Relaxed structures from a DFT study of these cases:
- MoOCl4 adsorbed on a full inhibitor layer of acetylacetone (enol) (bound by Hacac → C5H7O2* + ½ H2; 3.3 per nm²) on bare Mo(110)
- the reaction MoOCl4 → MoCl4* + O* at a full inhibitor layer of acetylacetone (enol) (bound by Hacac → C5H7O2* + ½ H2; 3.3 per nm²) on bare Mo(110)
- the reaction MoOCl4 → MoOCl3* + Cl* at a full inhibitor layer of acetylacetone (enol) (bound by Hacac → C5H7O2* + ½ H2; 3.3 per nm²) on bare Mo(110)
- MoOCl4 adsorbed on a full inhibitor layer of acetylacetone (enol) (bound by Hacac → C5H7O2* + ½ H2; 3.3 per nm²), less one molecule per cell, on bare Mo(110)

They can include metastable forms and reference structures, such as a clean host or a free molecule. Learned potentials proposed many of the starting structures, and made any amorphous part.

A slab (C20Cl4H28Mo89O9), relaxed in r2SCAN+rVV10 with the first 44 atoms held:
150
Lattice="12.9631 0 0 -6.1003 11.8623 0 0 0 27.5" pbc="T T F"
Mo 6.482 0 6
Mo 9.15 0.539 6
Mo 11.819 1.078 6
Mo 1.525 1.618 6
Mo 4.194 2.157 6
Mo 6.863 2.696 6
Mo 9.532 3.235 6
Mo -0.762 3.774 6
Mo 1.906 4.314 6
Mo 4.575 4.853 6
Mo 7.244 5.392 6
Mo -3.05 5.931 6
Mo -0.381 6.47 6
Mo 2.288 7.01 6
Mo 4.957 7.549 6
Mo 7.625 8.088 6
Mo -2.669 8.627 6
Mo 0 9.166 6
Mo 2.669 9.706 6
Mo 5.338 10.245 6
Mo -4.957 10.784 6
Mo -2.288 11.323 6
Mo 0 0 8.223
Mo 2.669 0.539 8.223
Mo 5.338 1.078 8.223
Mo 8.007 1.618 8.223
Mo 10.676 2.157 8.223
Mo 0.381 2.696 8.223
Mo 3.05 3.235 8.223
Mo 5.719 3.774 8.223
Mo 8.388 4.314 8.223
Mo -1.906 4.853 8.223
Mo 0.763 5.392 8.223
Mo 3.431 5.931 8.223
Mo 6.1 6.47 8.223
Mo 8.769 7.01 8.223
Mo -1.525 7.549 8.223
Mo 1.144 8.088 8.223
Mo 3.813 8.627 8.223
Mo 6.482 9.166 8.223
Mo -3.813 9.706 8.223
Mo -1.144 10.245 8.223
Mo 1.525 10.784 8.223
Mo 4.194 11.323 8.223
Mo 9.152 0.517 10.419
Mo 11.818 1.07 10.429
Mo 6.86 2.677 10.431
Mo 9.52 3.268 10.442
Mo -0.751 3.765 10.438
Mo 1.896 4.336 10.38
Mo 7.26 5.388 10.444
Mo 7.628 8.067 10.416
Mo -2.686 8.633 10.388
Mo -2.26 11.324 10.443
Mo 6.499 -0.001 10.46
Mo 1.553 1.606 10.465
Mo 4.212 2.152 10.508
Mo 4.583 4.86 10.509
Mo -3.04 5.944 10.488
Mo -0.381 6.491 10.502
Mo 2.274 7.021 10.48
Mo 4.978 7.547 10.462
Mo -0.006 9.166 10.478
Mo 2.673 9.705 10.5
Mo 5.352 10.252 10.46
Mo -4.958 10.802 10.495
Mo -0.013 0.059 12.616
Mo 8.065 1.619 12.643
Mo 10.695 2.124 12.563
Mo 0.412 2.778 12.571
Mo 8.355 4.304 12.605
Mo 3.474 5.884 12.618
Mo 8.809 6.935 12.631
Mo -1.599 7.716 12.646
Mo 3.747 8.64 12.565
Mo -3.795 9.753 12.558
Mo -1.128 10.32 12.596
Mo 1.482 10.781 12.634
Mo 5.257 1.099 12.655
Mo 2.908 3.27 12.657
Mo 5.889 3.782 12.726
Mo 0.746 5.43 12.651
Mo 6.137 6.493 12.7
Mo 6.548 9.069 12.656
Mo 4.227 11.383 12.675
Mo 2.61 0.544 12.756
Mo -1.687 4.819 12.769
Mo 1.094 8.085 12.758
O 8.759 0.07 14.106
O 9.66 5.441 14.06
O 5.818 10.798 14.071
O 5.116 2.504 14.242
O -1.39 3.127 14.185
O 4.78 6.527 14.242
O 0.821 6.543 14.325
O 1.381 0.262 14.385
C 3.757 4.431 14.481
C 5.092 5.157 14.516
C 7.894 9.709 14.531
C 9.303 2.352 14.631
C 3.834 2.972 14.638
C -0.432 5.903 14.614
C -2.911 6.677 14.642
C -4.152 10.868 14.576
C 8.354 1.254 14.745
C 10.745 2.101 14.694
C -1.485 6.949 14.673
Cl 2.369 9.095 14.731
C 6.441 9.709 14.694
H 8.923 3.292 15.046
H 3.019 4.9 15.145
H 8.306 8.875 15.079
H -1.235 7.768 15.352
H -2.267 11.427 15.498
H 6.606 0.363 15.585
H 12.397 1.058 15.571
H 0.45 4.258 15.726
H 8.179 7.006 15.696
C -3.132 10.79 15.684
C 11.358 1.305 15.795
C 5.841 5.036 15.825
H 6.785 5.578 15.788
H 4.749 8.958 15.766
H -2.749 9.774 15.751
C 7.381 1.083 15.858
H 3.296 1.315 15.909
C 3.322 2.396 15.922
C -0.272 5.065 15.866
C 9.252 6.965 15.886
C 5.808 9.149 15.915
H 10.8 0.384 15.969
H 6.058 3.991 16.044
H 6.903 2.034 16.086
H 2.308 2.753 16.109
H -1.224 4.621 16.157
H 6.284 8.202 16.169
H -3.387 7.888 16.364
H 5.225 5.447 16.634
H 9.438 6.152 16.598
H 11.331 1.891 16.723
H 0.079 5.715 16.675
Cl -0.257 9.473 16.722
H -3.577 11.059 16.65
H 7.893 0.718 16.755
H 3.958 2.72 16.755
H 5.921 9.834 16.762
O 2.345 7.157 17.103
Mo 1.855 8.731 17.323
Cl 3.362 10.423 17.766
Cl 1.241 8.626 19.538

A slab (C20Cl4H28Mo89O9), relaxed in r2SCAN+rVV10 with the first 44 atoms held:
150
Lattice="12.9631 0 0 -6.1003 11.8623 0 0 0 27.5" pbc="T T F"
Mo 6.482 0 6
Mo 9.15 0.539 6
Mo 11.819 1.078 6
Mo 1.525 1.618 6
Mo 4.194 2.157 6
Mo 6.863 2.696 6
Mo 9.532 3.235 6
Mo -0.762 3.774 6
Mo 1.906 4.314 6
Mo 4.575 4.853 6
Mo 7.244 5.392 6
Mo -3.05 5.931 6
Mo -0.381 6.47 6
Mo 2.288 7.01 6
Mo 4.957 7.549 6
Mo 7.625 8.088 6
Mo -2.669 8.627 6
Mo 0 9.166 6
Mo 2.669 9.706 6
Mo 5.338 10.245 6
Mo -4.957 10.784 6
Mo -2.288 11.323 6
Mo 0 0 8.223
Mo 2.669 0.539 8.223
Mo 5.338 1.078 8.223
Mo 8.007 1.618 8.223
Mo 10.676 2.157 8.223
Mo 0.381 2.696 8.223
Mo 3.05 3.235 8.223
Mo 5.719 3.774 8.223
Mo 8.388 4.314 8.223
Mo -1.906 4.853 8.223
Mo 0.763 5.392 8.223
Mo 3.431 5.931 8.223
Mo 6.1 6.47 8.223
Mo 8.769 7.01 8.223
Mo -1.525 7.549 8.223
Mo 1.144 8.088 8.223
Mo 3.813 8.627 8.223
Mo 6.482 9.166 8.223
Mo -3.813 9.706 8.223
Mo -1.144 10.245 8.223
Mo 1.525 10.784 8.223
Mo 4.194 11.323 8.223
Mo 9.147 0.498 10.436
Mo 11.816 1.068 10.431
Mo 6.864 2.655 10.417
Mo 9.51 3.263 10.448
Mo -0.747 3.773 10.449
Mo 1.906 4.349 10.415
Mo 7.635 8.078 10.39
Mo -2.686 8.637 10.382
Mo 5.365 10.259 10.431
Mo -2.286 11.322 10.433
Mo 1.548 1.613 10.467
Mo 4.213 2.153 10.502
Mo 4.588 4.84 10.512
Mo 7.243 5.378 10.459
Mo -3.046 5.934 10.463
Mo -0.38 6.476 10.482
Mo 2.287 7.004 10.473
Mo 4.961 7.535 10.485
Mo -0.007 9.181 10.455
Mo 2.67 9.698 10.498
Mo -4.959 10.803 10.498
Mo 0.399 11.852 10.48
Mo 10.704 2.12 12.549
Mo -0.005 0.054 12.627
Mo 5.243 1.088 12.613
Mo 0.393 2.792 12.586
Mo 2.914 3.29 12.646
Mo 8.34 4.275 12.591
Mo 6.169 6.551 12.635
Mo 8.807 6.939 12.639
Mo -1.577 7.682 12.574
Mo 3.804 8.709 12.564
Mo 6.532 9.071 12.639
Mo -3.786 9.734 12.566
Mo -1.143 10.242 12.606
Mo 2.585 0.579 12.727
Mo 8.074 1.622 12.675
Mo 5.869 3.719 12.749
Mo 0.704 5.435 12.71
Mo 1.1 8.068 12.739
Mo 1.49 10.79 12.742
Mo 4.186 11.321 12.693
Mo -1.746 4.847 12.77
Mo 3.463 5.91 12.755
O 2.779 7.609 13.91
O 9.558 5.4 14.044
O -1.318 3.122 14.135
O 5.819 10.787 14.082
O 8.781 0.113 14.163
O 5.125 2.363 14.277
O 5.02 6.285 14.258
O 1.403 0.196 14.376
O 0.638 6.603 14.423
C 3.822 4.302 14.521
C 9.398 2.381 14.612
C 3.842 2.842 14.635
C 5.208 4.908 14.55
C -1.699 6.973 14.638
C 7.874 9.666 14.568
C -4.148 10.794 14.595
C 10.826 2.092 14.667
C -0.629 5.943 14.655
C -3.115 6.636 14.676
C 6.429 9.695 14.697
C 8.413 1.325 14.78
Cl 0.057 10.426 14.78
H 9.057 3.341 15.008
H 8.265 8.811 15.097
H 3.113 4.796 15.196
H -1.477 7.835 15.275
Mo 1.587 8.428 15.39
H -0.487 1.05 15.554
H 4.736 8.685 15.56
H -2.319 11.383 15.61
C -3.169 10.718 15.742
H 6.563 0.844 15.805
H 3.065 1.214 15.842
C 11.44 1.311 15.778
H 0.247 4.294 15.766
H 6.993 5.012 15.776
H 7.998 6.824 15.799
C 5.731 9.031 15.828
H -2.763 9.71 15.823
C 3.249 2.277 15.891
C 5.939 4.746 15.864
C -0.498 5.081 15.894
H 10.873 0.397 15.961
C 7.528 1.308 15.979
C 9.078 6.825 15.954
H 2.296 2.77 16.087
H -1.455 4.613 16.128
H 6.303 8.158 16.14
H 5.875 3.716 16.206
H 7.368 2.341 16.285
H -3.59 7.75 16.449
Cl 2.758 10.099 16.468
H 5.466 5.395 16.61
H 9.327 6.007 16.642
H 11.422 1.913 16.695
H 3.92 2.484 16.734
H -0.199 5.718 16.731
Cl 2.766 6.82 16.67
H 5.635 9.71 16.682
H -3.671 10.966 16.686
H 8.026 0.778 16.796
Cl -0.035 8.342 17.092

A slab (C20Cl4H28Mo89O9, net moment 2.8 μB), relaxed in r2SCAN+rVV10 with the first 44 atoms held:
150
Lattice="12.9631 0 0 -6.1003 11.8623 0 0 0 27.5" pbc="T T F"
Mo 6.482 0 6
Mo 9.15 0.539 6
Mo 11.819 1.078 6
Mo 1.525 1.618 6
Mo 4.194 2.157 6
Mo 6.863 2.696 6
Mo 9.532 3.235 6
Mo -0.762 3.774 6
Mo 1.906 4.314 6
Mo 4.575 4.853 6
Mo 7.244 5.392 6
Mo -3.05 5.931 6
Mo -0.381 6.47 6
Mo 2.288 7.01 6
Mo 4.957 7.549 6
Mo 7.625 8.088 6
Mo -2.669 8.627 6
Mo 0 9.166 6
Mo 2.669 9.706 6
Mo 5.338 10.245 6
Mo -4.957 10.784 6
Mo -2.288 11.323 6
Mo 0 0 8.223
Mo 2.669 0.539 8.223
Mo 5.338 1.078 8.223
Mo 8.007 1.618 8.223
Mo 10.676 2.157 8.223
Mo 0.381 2.696 8.223
Mo 3.05 3.235 8.223
Mo 5.719 3.774 8.223
Mo 8.388 4.314 8.223
Mo -1.906 4.853 8.223
Mo 0.763 5.392 8.223
Mo 3.431 5.931 8.223
Mo 6.1 6.47 8.223
Mo 8.769 7.01 8.223
Mo -1.525 7.549 8.223
Mo 1.144 8.088 8.223
Mo 3.813 8.627 8.223
Mo 6.482 9.166 8.223
Mo -3.813 9.706 8.223
Mo -1.144 10.245 8.223
Mo 1.525 10.784 8.223
Mo 4.194 11.323 8.223
Mo 9.151 0.507 10.42
Mo 11.82 1.063 10.433
Mo 6.864 2.659 10.416
Mo 9.515 3.263 10.448
Mo 1.904 4.354 10.419
Mo 7.632 8.07 10.398
Mo -2.688 8.628 10.385
Mo -0.019 9.176 10.443
Mo 5.367 10.256 10.43
Mo -2.291 11.326 10.431
Mo 1.55 1.616 10.465
Mo 4.215 2.156 10.494
Mo -0.746 3.771 10.453
Mo 4.581 4.849 10.517
Mo 7.247 5.381 10.461
Mo -3.046 5.933 10.468
Mo -0.38 6.473 10.484
Mo 2.277 7.01 10.505
Mo 4.957 7.535 10.494
Mo 2.664 9.698 10.498
Mo -4.956 10.799 10.497
Mo 0.399 11.853 10.464
Mo 10.705 2.094 12.545
Mo 0.027 0.05 12.628
Mo 5.252 1.082 12.615
Mo 0.395 2.787 12.591
Mo 2.918 3.288 12.643
Mo 8.339 4.269 12.594
Mo -1.571 7.64 12.561
Mo 3.799 8.692 12.578
Mo 6.525 9.07 12.642
Mo -3.778 9.725 12.564
Mo -1.141 10.258 12.586
Mo 1.501 10.809 12.621
Mo 2.606 0.586 12.711
Mo 8.077 1.613 12.662
Mo 5.87 3.73 12.736
Mo 0.702 5.433 12.719
Mo 6.164 6.535 12.658
Mo 8.802 6.938 12.658
Mo 1.077 8.071 12.742
Mo 4.199 11.289 12.691
Mo -1.745 4.825 12.782
Mo 3.472 5.916 12.777
O 2.747 7.679 13.968
O 8.784 0.032 14.128
O -1.356 3.088 14.14
O 9.547 5.379 14.052
O 5.848 10.789 14.07
O 5.16 2.358 14.263
O 5.005 6.291 14.292
O 1.456 0.162 14.372
C 3.844 4.284 14.512
O 0.621 6.511 14.487
C 9.364 2.301 14.649
C 3.872 2.823 14.624
C 5.22 4.912 14.556
C -1.704 6.945 14.639
C 7.882 9.651 14.614
C -4.116 10.749 14.593
C 10.803 2.039 14.666
C -0.668 5.878 14.677
C -3.127 6.621 14.687
C 6.441 9.702 14.708
Cl 0.308 9.927 14.674
C 8.407 1.218 14.772
H 9.007 3.24 15.078
H 8.254 8.79 15.146
H 3.128 4.765 15.189
H -1.46 7.786 15.298
H -0.487 1.023 15.548
H 4.674 8.814 15.526
H -2.21 11.299 15.477
H 6.532 0.587 15.627
H 7.027 5.005 15.747
C -3.074 10.667 15.684
H 3.174 1.173 15.843
C 11.438 1.269 15.775
H 0.149 4.221 15.818
H 8.005 6.813 15.848
Mo 1.628 7.969 15.817
C 5.697 9.048 15.81
H -2.7 9.646 15.769
C 7.453 1.096 15.907
C 3.294 2.246 15.881
C 5.978 4.727 15.852
C -0.601 5.008 15.914
H 10.885 0.348 15.969
C 9.087 6.802 15.979
H 2.314 2.689 16.062
H -1.569 4.541 16.101
H 6.187 8.115 16.083
H 5.934 3.688 16.169
H 7.203 2.091 16.269
H -3.56 7.718 16.477
H 5.514 5.35 16.625
H 7.923 0.527 16.716
H 11.415 1.874 16.69
H 3.942 2.502 16.728
H 9.344 5.978 16.657
H 5.653 9.695 16.693
H -3.503 10.953 16.652
H -0.349 5.641 16.769
Cl 2.731 9.787 16.833
Cl 2.784 6.322 16.984
Cl -0.119 8.138 17.416

A slab (C20H28Mo88O8), relaxed in r2SCAN+rVV10 with the first 44 atoms held:
144
Lattice="12.9631 0 0 -6.1003 11.8623 0 0 0 25" pbc="T T F"
Mo 6.482 0 6
Mo 9.15 0.539 6
Mo 11.819 1.078 6
Mo 1.525 1.618 6
Mo 4.194 2.157 6
Mo 6.863 2.696 6
Mo 9.532 3.235 6
Mo -0.762 3.774 6
Mo 1.906 4.314 6
Mo 4.575 4.853 6
Mo 7.244 5.392 6
Mo -3.05 5.931 6
Mo -0.381 6.47 6
Mo 2.288 7.01 6
Mo 4.957 7.549 6
Mo 7.625 8.088 6
Mo -2.669 8.627 6
Mo 0 9.166 6
Mo 2.669 9.706 6
Mo 5.338 10.245 6
Mo -4.957 10.784 6
Mo -2.288 11.323 6
Mo 0 0 8.223
Mo 2.669 0.539 8.223
Mo 5.338 1.078 8.223
Mo 8.007 1.618 8.223
Mo 10.676 2.157 8.223
Mo 0.381 2.696 8.223
Mo 3.05 3.235 8.223
Mo 5.719 3.774 8.223
Mo 8.388 4.314 8.223
Mo -1.906 4.853 8.223
Mo 0.763 5.392 8.223
Mo 3.431 5.931 8.223
Mo 6.1 6.47 8.223
Mo 8.769 7.01 8.223
Mo -1.525 7.549 8.223
Mo 1.144 8.088 8.223
Mo 3.813 8.627 8.223
Mo 6.482 9.166 8.223
Mo -3.813 9.706 8.223
Mo -1.144 10.245 8.223
Mo 1.525 10.784 8.223
Mo 4.194 11.323 8.223
Mo 9.155 0.516 10.422
Mo 11.816 1.072 10.437
Mo 6.864 2.672 10.428
Mo -0.75 3.767 10.442
Mo 1.894 4.338 10.387
Mo 7.632 8.072 10.418
Mo -2.693 8.635 10.388
Mo 1.555 1.609 10.457
Mo 4.218 2.158 10.501
Mo 9.524 3.267 10.451
Mo 4.583 4.856 10.511
Mo 7.256 5.387 10.455
Mo -3.039 5.942 10.488
Mo -0.388 6.484 10.499
Mo 2.27 7.007 10.462
Mo 4.967 7.543 10.461
Mo -0.008 9.165 10.474
Mo 2.673 9.703 10.486
Mo 5.36 10.252 10.452
Mo -4.96 10.806 10.5
Mo -2.271 11.323 10.451
Mo 0.402 11.856 10.46
Mo 3.733 8.594 12.543
Mo 0.018 0.073 12.617
Mo 10.693 2.114 12.572
Mo 0.397 2.792 12.58
Mo 2.899 3.26 12.644
Mo 8.36 4.3 12.61
Mo 3.471 5.887 12.649
Mo 8.825 6.951 12.647
Mo -1.601 7.717 12.647
Mo 6.514 9.074 12.646
Mo -3.804 9.739 12.592
Mo -1.13 10.324 12.606
Mo 1.472 10.756 12.629
Mo 2.612 0.579 12.729
Mo 5.267 1.085 12.657
Mo 8.058 1.612 12.653
Mo 5.897 3.758 12.741
Mo 0.751 5.454 12.672
Mo 6.132 6.526 12.679
Mo 1.148 8.12 12.698
Mo 4.195 11.318 12.667
Mo -1.697 4.84 12.773
O 9.687 5.444 14.081
O 5.792 10.871 14.055
O 2.653 11.851 14.13
O -1.388 3.131 14.192
O 5.167 2.446 14.274
O 4.826 6.44 14.269
O 0.833 6.629 14.325
O 1.423 0.188 14.382
C 3.774 4.353 14.481
C 5.118 5.06 14.52
C 9.317 2.301 14.631
C 3.863 2.885 14.615
C -0.423 5.988 14.619
C -2.923 6.705 14.65
C 7.78 9.677 14.631
C -4.188 10.758 14.604
C 8.359 1.201 14.742
C 10.764 2.078 14.691
C -1.49 7.021 14.703
C 6.33 9.747 14.685
H 8.927 3.24 15.041
H 3.039 4.805 15.161
H 8.131 8.814 15.174
H -1.269 7.811 15.431
H -2.267 11.286 15.446
H 4.461 9.131 15.515
H 6.61 0.346 15.615
H -0.529 1.056 15.567
H 0.495 4.344 15.712
H 8.158 6.918 15.716
C -3.137 10.672 15.687
C 11.396 1.303 15.798
C 5.863 4.922 15.831
H 6.818 5.445 15.793
C 5.515 9.2 15.809
H -2.778 9.647 15.767
C 7.42 1.028 15.885
H 3.375 1.212 15.879
C 3.329 2.294 15.886
C -0.245 5.134 15.86
C 9.233 6.935 15.905
H 10.846 0.379 15.978
H 2.286 2.581 16.025
H 6.057 3.874 16.052
H -1.188 4.665 16.141
H 5.85 8.196 16.068
H 6.984 1.986 16.163
H -3.466 7.872 16.39
H 5.258 5.347 16.643
H 9.465 6.125 16.607
H 11.373 1.899 16.718
H 3.913 2.662 16.74
H 0.086 5.782 16.682
H 5.586 9.841 16.697
H -3.542 10.982 16.66
H 7.951 0.62 16.755

A slab (C20Cl4H28Mo89O9), relaxed in r2SCAN+rVV10 with the first 44 atoms held:
150
Lattice="12.9631 0 0 -6.1003 11.8623 0 0 0 27.5" pbc="T T F"
Mo 6.482 0 6
Mo 9.15 0.539 6
Mo 11.819 1.078 6
Mo 1.525 1.618 6
Mo 4.194 2.157 6
Mo 6.863 2.696 6
Mo 9.532 3.235 6
Mo -0.762 3.774 6
Mo 1.906 4.314 6
Mo 4.575 4.853 6
Mo 7.244 5.392 6
Mo -3.05 5.931 6
Mo -0.381 6.47 6
Mo 2.288 7.01 6
Mo 4.957 7.549 6
Mo 7.625 8.088 6
Mo -2.669 8.627 6
Mo 0 9.166 6
Mo 2.669 9.706 6
Mo 5.338 10.245 6
Mo -4.957 10.784 6
Mo -2.288 11.323 6
Mo 0 0 8.223
Mo 2.669 0.539 8.223
Mo 5.338 1.078 8.223
Mo 8.007 1.618 8.223
Mo 10.676 2.157 8.223
Mo 0.381 2.696 8.223
Mo 3.05 3.235 8.223
Mo 5.719 3.774 8.223
Mo 8.388 4.314 8.223
Mo -1.906 4.853 8.223
Mo 0.763 5.392 8.223
Mo 3.431 5.931 8.223
Mo 6.1 6.47 8.223
Mo 8.769 7.01 8.223
Mo -1.525 7.549 8.223
Mo 1.144 8.088 8.223
Mo 3.813 8.627 8.223
Mo 6.482 9.166 8.223
Mo -3.813 9.706 8.223
Mo -1.144 10.245 8.223
Mo 1.525 10.784 8.223
Mo 4.194 11.323 8.223
Mo 9.15 0.515 10.429
Mo 11.82 1.07 10.427
Mo 6.851 2.665 10.439
Mo 9.52 3.264 10.441
Mo -0.742 3.775 10.446
Mo 1.897 4.342 10.396
Mo 7.26 5.378 10.443
Mo 7.628 8.066 10.407
Mo -2.698 8.632 10.371
Mo 5.351 10.251 10.439
Mo -2.267 11.331 10.446
Mo 1.555 1.612 10.458
Mo 4.207 2.161 10.505
Mo 4.584 4.859 10.509
Mo -3.035 5.947 10.475
Mo -0.37 6.497 10.508
Mo 2.288 7.018 10.485
Mo 4.981 7.545 10.458
Mo -0.004 9.171 10.475
Mo 2.669 9.699 10.491
Mo -4.966 10.8 10.489
Mo 0.403 11.861 10.492
Mo -0.014 0.061 12.609
Mo 10.713 2.13 12.552
Mo 0.419 2.795 12.575
Mo 2.931 3.256 12.643
Mo 8.366 4.299 12.586
Mo 3.502 5.851 12.613
Mo 8.807 6.936 12.615
Mo -1.592 7.69 12.635
Mo 3.752 8.684 12.577
Mo 6.51 9.076 12.64
Mo -3.813 9.749 12.564
Mo -1.211 10.216 12.553
Mo 2.573 0.56 12.74
Mo 5.275 1.13 12.702
Mo 8.089 1.658 12.681
Mo 5.88 3.758 12.734
Mo 0.771 5.463 12.706
Mo 6.148 6.498 12.683
Mo 1.479 10.83 12.682
Mo 4.171 11.337 12.679
Mo -1.665 4.839 12.772
Mo 1.101 8.126 12.813
O 9.637 5.405 14.034
O -1.267 3.114 14.134
O 5.795 10.808 14.05
O 8.792 0.097 14.174
O 4.823 6.476 14.238
O 5.2 2.508 14.319
O 2.767 8.31 14.3
O 1.357 0.24 14.378
C 3.791 4.394 14.472
C 5.127 5.115 14.517
O 0.787 6.561 14.471
C 7.848 9.689 14.513
Cl -0.296 11.228 14.526
C 9.434 2.39 14.566
C 3.895 2.942 14.639
C -2.978 6.662 14.609
C -1.552 6.943 14.648
C -4.192 10.844 14.6
C 10.862 2.092 14.659
C -0.496 5.905 14.672
C 6.395 9.707 14.678
C 8.449 1.329 14.783
H 9.097 3.347 14.973
H 3.047 4.855 15.132
H 8.248 8.849 15.058
H -1.344 7.791 15.302
H -0.477 1.037 15.574
H 8.113 6.965 15.68
H 4.7 8.894 15.696
C 11.45 1.309 15.781
C 5.864 4.989 15.832
H 6.846 5.457 15.783
Mo 1.67 8.29 15.751
C -3.292 10.758 15.806
H -2.461 11.453 15.769
H 3.327 1.296 15.912
C 3.33 2.378 15.906
H 0.331 4.282 15.861
C -0.437 5.055 15.922
C 9.188 6.924 15.862
C 5.738 9.149 15.887
H -2.849 9.766 15.875
H 10.871 0.401 15.957
H 2.301 2.716 16.036
C 7.731 1.338 16.094
H 6 3.941 16.091
H -1.401 4.571 16.085
H 6.927 0.619 16.176
H 7.327 2.339 16.25
H 6.256 8.239 16.19
H -3.453 7.844 16.347
H 5.275 5.477 16.619
H 9.382 6.105 16.565
H 11.423 1.913 16.697
H 5.769 9.863 16.718
H -3.873 10.951 16.717
H 3.92 2.731 16.761
H -0.223 5.7 16.779
Cl 2.688 10.081 16.786
H 8.446 1.13 16.898
Cl 2.466 6.574 17.039
Cl -0.273 8.811 16.951

A slab (C20Cl4H28Mo89O9, net moment 2.8 μB), relaxed in r2SCAN+rVV10 with the first 44 atoms held:
150
Lattice="12.9631 0 0 -6.1003 11.8623 0 0 0 27.5" pbc="T T F"
Mo 6.482 0 6
Mo 9.15 0.539 6
Mo 11.819 1.078 6
Mo 1.525 1.618 6
Mo 4.194 2.157 6
Mo 6.863 2.696 6
Mo 9.532 3.235 6
Mo -0.762 3.774 6
Mo 1.906 4.314 6
Mo 4.575 4.853 6
Mo 7.244 5.392 6
Mo -3.05 5.931 6
Mo -0.381 6.47 6
Mo 2.288 7.01 6
Mo 4.957 7.549 6
Mo 7.625 8.088 6
Mo -2.669 8.627 6
Mo 0 9.166 6
Mo 2.669 9.706 6
Mo 5.338 10.245 6
Mo -4.957 10.784 6
Mo -2.288 11.323 6
Mo 0 0 8.223
Mo 2.669 0.539 8.223
Mo 5.338 1.078 8.223
Mo 8.007 1.618 8.223
Mo 10.676 2.157 8.223
Mo 0.381 2.696 8.223
Mo 3.05 3.235 8.223
Mo 5.719 3.774 8.223
Mo 8.388 4.314 8.223
Mo -1.906 4.853 8.223
Mo 0.763 5.392 8.223
Mo 3.431 5.931 8.223
Mo 6.1 6.47 8.223
Mo 8.769 7.01 8.223
Mo -1.525 7.549 8.223
Mo 1.144 8.088 8.223
Mo 3.813 8.627 8.223
Mo 6.482 9.166 8.223
Mo -3.813 9.706 8.223
Mo -1.144 10.245 8.223
Mo 1.525 10.784 8.223
Mo 4.194 11.323 8.223
Mo 9.14 0.518 10.432
Mo 11.821 1.076 10.42
Mo 6.858 2.672 10.429
Mo 9.516 3.266 10.447
Mo -0.742 3.776 10.45
Mo 1.894 4.339 10.394
Mo 7.26 5.383 10.443
Mo 4.985 7.546 10.444
Mo 7.63 8.074 10.405
Mo -2.687 8.642 10.39
Mo -2.278 11.323 10.438
Mo 1.555 1.608 10.464
Mo 4.21 2.148 10.509
Mo 4.586 4.858 10.507
Mo -3.045 5.942 10.473
Mo -0.39 6.465 10.467
Mo 2.282 7.017 10.473
Mo 0.008 9.183 10.471
Mo 2.689 9.709 10.52
Mo 5.349 10.26 10.474
Mo -4.958 10.802 10.504
Mo 0.401 11.856 10.473
Mo -0.011 0.082 12.62
Mo 5.272 1.093 12.632
Mo 10.707 2.137 12.556
Mo 0.408 2.807 12.582
Mo 2.904 3.259 12.649
Mo 8.368 4.298 12.598
Mo 3.478 5.883 12.623
Mo 8.81 6.939 12.62
Mo -1.584 7.684 12.592
Mo 1.098 8.055 12.618
Mo 3.774 8.642 12.615
Mo 6.516 9.069 12.641
Mo -3.808 9.756 12.587
Mo -1.145 10.256 12.619
Mo 8.071 1.593 12.676
Mo 5.9 3.759 12.722
Mo 0.761 5.489 12.71
Mo 6.136 6.52 12.661
Mo 4.228 11.421 12.678
Mo 2.594 0.559 12.755
Mo -1.696 4.873 12.764
Mo 1.46 10.818 12.801
O 2.289 9.113 13.946
O -1.306 3.152 14.138
O 9.63 5.445 14.057
O 5.787 10.871 14.065
O 8.783 0.131 14.204
O 5.13 2.471 14.236
O 4.832 6.472 14.224
O 1.363 0.239 14.381
O 0.744 6.714 14.421
C 3.778 4.396 14.464
C 5.12 5.103 14.505
C 7.802 9.696 14.55
C 9.394 2.426 14.592
C 3.847 2.937 14.625
C -0.506 6.006 14.644
C -4.21 10.83 14.613
C 10.822 2.145 14.68
C -3.006 6.683 14.661
C -1.593 7.018 14.67
C 6.349 9.749 14.679
C 8.414 1.363 14.785
Cl -0.122 10.477 14.878
H 9.038 3.388 14.971
H 3.048 4.874 15.129
H 8.178 8.851 15.106
H -1.39 7.85 15.351
H -0.516 1.075 15.577
H 4.552 9.095 15.641
H 0.396 4.343 15.713
H 6.874 5.373 15.746
H 8.076 6.96 15.722
H -2.434 11.426 15.706
H 6.594 0.834 15.83
C 11.417 1.361 15.797
C 5.865 4.968 15.814
Mo 1.426 8.537 15.83
C -3.286 10.759 15.803
H 3.278 1.296 15.904
C 3.323 2.376 15.91
C -0.352 5.124 15.867
C 9.151 6.929 15.907
C 5.616 9.203 15.851
H -2.874 9.757 15.909
H 10.828 0.463 15.993
C 7.511 1.395 15.967
H 2.314 2.751 16.089
H 5.938 3.92 16.095
H -1.302 4.644 16.105
H 6.002 8.219 16.116
H 7.26 2.437 16.162
H -3.499 7.846 16.402
H 5.311 5.504 16.593
H 9.353 6.109 16.607
H 11.413 1.973 16.707
H 3.959 2.696 16.744
H -0.053 5.746 16.714
Cl 2.861 6.914 16.692
H 5.712 9.866 16.718
H -3.835 11.011 16.719
H 8.032 0.991 16.84
Cl 2.494 10.256 16.986
Cl -0.217 8.251 17.502
